Relaxed structures from a DFT study of the reaction O-TiCl3* + H2O → O-TiCl2(OH)* + HCl (co-reactant's ligand exchange; following O-H* + TiCl4 → O-TiCl3* + HCl; the grafted Ti is bonded to one O and one OH of the surface) on hydroxylated anatase TiO2(001), with 4.7 terminal OH per nm²

They can include metastable forms and reference structures, such as a clean host or a free molecule. Learned potentials proposed many of the starting structures, and made any amorphous part.

A slab (Cl2H12O79Ti37), relaxed in r2SCAN+rVV10 with the first 63 atoms held:
130
Lattice="11.3252 0 0 0 11.3252 0 0 0 30" pbc="T T F"
H 8.209 0.358 6
H 1.219 0.565 6.51
H 5.074 3.08 6.616
O 7.602 0.597 6.709
H 11.316 2.146 6.725
O 0.296 0.587 6.818
O 3.492 0.589 6.821
H 3.692 1.567 6.768
H 7.426 2.144 6.76
O 11.254 3.138 6.787
O 4.137 3.077 6.883
O 7.269 3.125 6.881
O 0.017 5.879 7.621
O 3.733 5.895 7.627
O 7.56 5.909 7.598
O 11.28 9.149 7.622
O 3.805 9.166 7.598
O 7.571 9.197 7.658
Ti 11.31 4.165 8.206
Ti 3.755 10.856 8.22
Ti 7.536 10.867 8.233
Ti 3.772 4.221 8.28
Ti 7.527 4.213 8.252
Ti 11.322 10.812 8.269
Ti -0.001 7.499 8.414
Ti 3.772 7.538 8.405
Ti 7.549 7.511 8.417
O 5.666 11.151 8.643
O 1.909 3.917 8.657
O 9.411 4.004 8.693
O 9.453 11.131 8.65
O 5.644 4.198 8.778
O 5.663 7.532 8.775
O 9.434 7.519 8.785
O 1.884 7.566 8.78
O 1.871 10.9 8.752
O 3.765 3.738 10.233
O 7.541 3.722 10.218
O 11.323 3.737 10.187
O 7.551 11.246 10.197
O 11.315 11.25 10.237
O 3.781 11.277 10.204
O 3.774 7.502 10.328
O 7.546 7.479 10.333
O 11.324 7.494 10.337
Ti 1.874 3.714 10.639
Ti 9.431 3.734 10.633
Ti 5.655 11.305 10.639
Ti 9.438 11.298 10.65
Ti 5.659 3.75 10.664
Ti 1.887 7.501 10.727
Ti 5.658 7.518 10.728
Ti 9.437 7.509 10.728
Ti 1.89 11.271 10.658
O 1.876 1.839 11.058
O 5.665 1.846 11.059
O 9.434 1.844 11.06
O 1.883 5.615 11.093
O 5.657 5.631 11.125
O 9.435 5.617 11.103
O 1.894 9.389 11.119
O 5.66 9.404 11.093
O 9.427 9.398 11.096
O 5.653 11.291 12.613
O 9.444 11.293 12.642
O 1.866 3.715 12.67
O 5.667 3.717 12.695
O 9.437 3.722 12.676
O 1.914 7.505 12.677
O 5.651 7.523 12.692
O 9.41 7.51 12.677
O 1.87 11.29 12.659
Ti 1.889 9.411 13.04
Ti 5.654 9.412 13.031
Ti 9.425 9.416 13.029
Ti 5.654 1.833 13.096
Ti 1.882 1.859 13.111
Ti 9.43 1.872 13.097
Ti 1.907 5.604 13.099
Ti 5.661 5.593 13.117
Ti 9.415 5.608 13.11
O 11.32 9.328 13.425
O 3.77 9.419 13.438
O 7.543 9.4 13.426
O 3.757 1.824 13.538
O 7.562 1.799 13.521
O 0.001 5.603 13.517
O 3.778 5.587 13.529
O 11.308 1.785 13.552
O 7.54 5.599 13.551
O 5.67 1.52 15.006
O 9.439 5.932 15.03
O 1.902 5.971 15.018
O 1.875 9.433 14.992
O 9.436 9.428 14.978
O 5.657 9.494 14.984
O 1.863 1.758 15.099
O 9.428 1.799 15.122
O 5.644 5.895 15.065
Ti 7.542 9.422 15.348
Ti 11.318 9.351 15.329
Ti 0.001 6.017 15.446
Ti 3.77 9.455 15.36
Ti 3.777 1.448 15.53
Ti 7.552 1.427 15.502
Ti 11.315 1.457 15.518
Ti 3.783 6.126 15.501
Ti 7.549 6.093 15.53
O 11.308 11.108 16.012
O 11.321 7.729 16.114
O 3.778 7.809 16.13
O 7.529 7.809 16.138
O 7.6 11.088 16.123
O 3.72 11.087 16.159
O 0.073 4.654 16.601
O 3.993 2.506 16.928
O 3.685 5.038 16.939
O 7.581 5.056 16.928
O 7.247 2.509 16.961
H 3.922 3.508 16.968
H 7.54 4.066 17.035
O 0.008 2.219 17.3
H 6.349 2.457 17.329
H 2.937 5.144 17.599
H 0.179 1.535 17.969
Ti 0.265 3.986 18.303
O 1.714 5.097 18.648
Cl 9.815 4.77 19.314
H 2.102 4.969 19.523
Cl 1.018 2.496 19.919

A slab (Cl2H12O79Ti37), relaxed in r2SCAN+rVV10 with the first 63 atoms held:
130
Lattice="11.3252 0 0 0 11.3252 0 0 0 30" pbc="T T F"
H 8.209 0.358 6
H 1.219 0.565 6.51
H 5.074 3.08 6.616
O 7.602 0.597 6.709
H 11.316 2.146 6.725
O 0.296 0.587 6.818
O 3.492 0.589 6.821
H 3.692 1.567 6.768
H 7.426 2.144 6.76
O 11.254 3.138 6.788
O 4.137 3.077 6.883
O 7.269 3.125 6.881
O 0.017 5.879 7.621
O 3.733 5.895 7.627
O 7.56 5.909 7.598
O 11.28 9.149 7.622
O 3.805 9.166 7.598
O 7.571 9.197 7.658
Ti 11.31 4.165 8.206
Ti 3.755 10.856 8.22
Ti 7.536 10.867 8.233
Ti 3.772 4.221 8.28
Ti 7.527 4.213 8.252
Ti 11.322 10.812 8.269
Ti -0.001 7.499 8.414
Ti 3.772 7.538 8.405
Ti 7.549 7.511 8.417
O 9.453 11.131 8.65
O 5.666 11.151 8.643
O 1.91 3.917 8.657
O 9.411 4.004 8.693
O 5.644 4.198 8.778
O 5.663 7.532 8.775
O 9.434 7.519 8.785
O 1.884 7.566 8.78
O 1.871 10.9 8.752
O 3.765 3.738 10.233
O 7.541 3.722 10.218
O 11.323 3.737 10.187
O 7.551 11.246 10.197
O 11.315 11.25 10.237
O 3.781 11.277 10.204
O 3.774 7.502 10.328
O 7.546 7.479 10.333
O 11.324 7.494 10.337
Ti 1.874 3.714 10.639
Ti 9.431 3.734 10.633
Ti 5.655 11.305 10.639
Ti 9.438 11.298 10.65
Ti 5.659 3.75 10.664
Ti 1.887 7.501 10.727
Ti 5.658 7.518 10.728
Ti 9.437 7.51 10.728
Ti 1.89 11.271 10.658
O 1.876 1.839 11.058
O 5.665 1.846 11.06
O 9.434 1.844 11.06
O 1.883 5.615 11.093
O 5.657 5.632 11.125
O 9.435 5.617 11.103
O 1.894 9.389 11.119
O 5.66 9.404 11.093
O 9.427 9.398 11.096
O 5.659 11.285 12.601
O 9.425 11.302 12.64
O 1.873 3.722 12.666
O 5.663 3.726 12.698
O 9.437 3.727 12.674
O 1.9 7.502 12.693
O 5.653 7.523 12.691
O 9.414 7.51 12.687
O 1.894 11.296 12.653
Ti 1.896 9.41 13.031
Ti 5.656 9.411 13.026
Ti 9.409 9.417 13.021
Ti 5.668 1.828 13.078
Ti 1.895 1.857 13.109
Ti 9.443 1.869 13.106
Ti 1.878 5.595 13.116
Ti 5.661 5.597 13.122
Ti 9.425 5.6 13.12
O 3.776 9.433 13.432
O 7.534 9.42 13.425
O 11.317 9.407 13.379
O 3.774 1.839 13.522
O 7.56 1.824 13.517
O 11.317 1.816 13.544
O 3.765 5.634 13.543
O 11.322 5.637 13.529
O 7.54 5.632 13.558
O 5.672 1.385 14.959
O 1.88 9.419 14.976
O 5.654 9.43 14.993
O 9.428 9.409 14.963
O 1.901 1.737 15.081
O 9.415 1.768 15.122
O 1.882 5.758 15.096
O 9.442 5.787 15.077
O 5.639 5.85 15.08
Ti 3.77 9.421 15.348
Ti 11.315 9.41 15.26
Ti 7.541 9.404 15.35
Ti 3.796 1.4 15.496
Ti 7.545 1.394 15.483
Ti 0.009 1.601 15.527
Ti 11.309 5.901 15.523
Ti 3.773 6.069 15.51
Ti 7.545 6.061 15.55
O 0 7.676 15.89
O 11.303 11.16 15.883
O 11.304 3.751 16.016
O 3.723 7.75 16.105
O 7.562 7.776 16.136
O 7.606 11.05 16.14
O 3.716 11.04 16.157
O 4.118 2.469 16.871
O 7.119 2.514 16.868
H 4.011 3.466 16.945
O 3.802 4.993 16.994
O 7.545 5.063 16.986
H 6.173 2.489 17.113
H 7.474 4.074 17.062
O 0.204 1.826 17.505
O 11.281 5.679 17.51
H 3.153 5.036 17.717
Ti -0.001 3.746 17.81
H 0.248 1.076 18.102
H 11.259 6.43 18.107
Cl 9.497 3.572 19.04
Cl 1.823 3.905 19.147

A slab (Cl2H12O79Ti37), relaxed in r2SCAN+rVV10 with the first 63 atoms held:
130
Lattice="11.3252 0 0 0 11.3252 0 0 0 30" pbc="T T F"
H 8.209 0.358 6
H 1.219 0.565 6.51
H 5.074 3.08 6.616
O 7.602 0.597 6.709
H 11.316 2.146 6.725
O 0.296 0.587 6.818
O 3.492 0.589 6.821
H 3.692 1.567 6.768
H 7.426 2.144 6.76
O 11.254 3.138 6.787
O 4.137 3.077 6.883
O 7.269 3.125 6.881
O 0.017 5.879 7.621
O 3.733 5.895 7.627
O 7.56 5.909 7.598
O 11.28 9.149 7.622
O 3.805 9.166 7.598
O 7.571 9.197 7.658
Ti 11.31 4.165 8.206
Ti 3.755 10.856 8.22
Ti 7.536 10.867 8.233
Ti 3.772 4.221 8.28
Ti 7.527 4.213 8.252
Ti 11.322 10.812 8.269
Ti -0.001 7.499 8.414
Ti 3.772 7.538 8.405
Ti 7.549 7.511 8.417
O 5.666 11.151 8.643
O 1.909 3.917 8.657
O 9.411 4.004 8.693
O 9.453 11.131 8.65
O 5.644 4.198 8.778
O 5.663 7.532 8.775
O 9.434 7.519 8.785
O 1.884 7.566 8.78
O 1.871 10.9 8.752
O 3.765 3.738 10.233
O 7.541 3.722 10.218
O 11.323 3.737 10.187
O 7.551 11.246 10.197
O 11.315 11.25 10.237
O 3.781 11.277 10.204
O 3.774 7.502 10.328
O 7.546 7.479 10.333
O 11.324 7.494 10.337
Ti 1.874 3.714 10.639
Ti 9.431 3.734 10.633
Ti 5.655 11.305 10.639
Ti 9.438 11.298 10.65
Ti 5.659 3.75 10.664
Ti 1.887 7.501 10.727
Ti 5.658 7.518 10.728
Ti 9.437 7.509 10.728
Ti 1.89 11.271 10.658
O 1.876 1.839 11.058
O 5.665 1.846 11.059
O 9.434 1.844 11.06
O 1.883 5.615 11.093
O 5.657 5.631 11.125
O 9.435 5.617 11.103
O 1.894 9.389 11.119
O 5.66 9.404 11.093
O 9.427 9.398 11.096
O 5.658 11.285 12.601
O 9.43 11.301 12.64
O 1.876 3.721 12.666
O 5.665 3.725 12.699
O 9.439 3.727 12.674
O 1.905 7.501 12.693
O 5.657 7.523 12.691
O 9.416 7.509 12.686
O 1.897 11.296 12.654
Ti 1.901 9.411 13.031
Ti 5.661 9.41 13.026
Ti 9.415 9.419 13.02
Ti 5.663 1.828 13.08
Ti 1.889 1.857 13.11
Ti 9.44 1.872 13.105
Ti 1.882 5.595 13.115
Ti 5.665 5.596 13.121
Ti 9.429 5.603 13.12
O 3.78 9.431 13.432
O 7.538 9.42 13.424
O 11.322 9.399 13.379
O 3.773 1.838 13.526
O 7.561 1.82 13.514
O 11.32 1.815 13.542
O 0 5.634 13.529
O 3.769 5.633 13.542
O 7.543 5.63 13.556
O 5.675 1.393 14.962
O 1.884 9.42 14.977
O 5.658 9.434 14.993
O 9.432 9.408 14.962
O 1.9 1.739 15.088
O 9.417 1.775 15.118
O 1.887 5.763 15.095
O 9.444 5.791 15.074
O 5.643 5.853 15.078
Ti 3.773 9.423 15.348
Ti 7.545 9.405 15.35
Ti 11.318 9.398 15.259
Ti 3.797 1.403 15.5
Ti 7.55 1.395 15.482
Ti 0.012 1.591 15.527
Ti 11.314 5.89 15.522
Ti 3.778 6.073 15.508
Ti 7.548 6.063 15.548
O 0.005 7.674 15.891
O 11.305 11.157 15.88
O 11.315 3.775 16.017
O 3.729 7.753 16.105
O 7.565 7.778 16.137
O 7.616 11.051 16.139
O 3.72 11.043 16.157
O 4.117 2.47 16.877
O 7.133 2.51 16.875
H 4.014 3.467 16.949
O 3.812 4.998 16.993
O 7.547 5.062 16.981
H 6.189 2.484 17.126
H 7.479 4.073 17.06
O 0.13 1.834 17.503
O 11.263 5.693 17.517
H 3.162 5.047 17.715
Ti 11.309 3.764 17.812
H 0.106 1.089 18.108
H 11.214 6.453 18.101
Cl 9.493 3.606 19.068
Cl 1.823 3.883 19.123
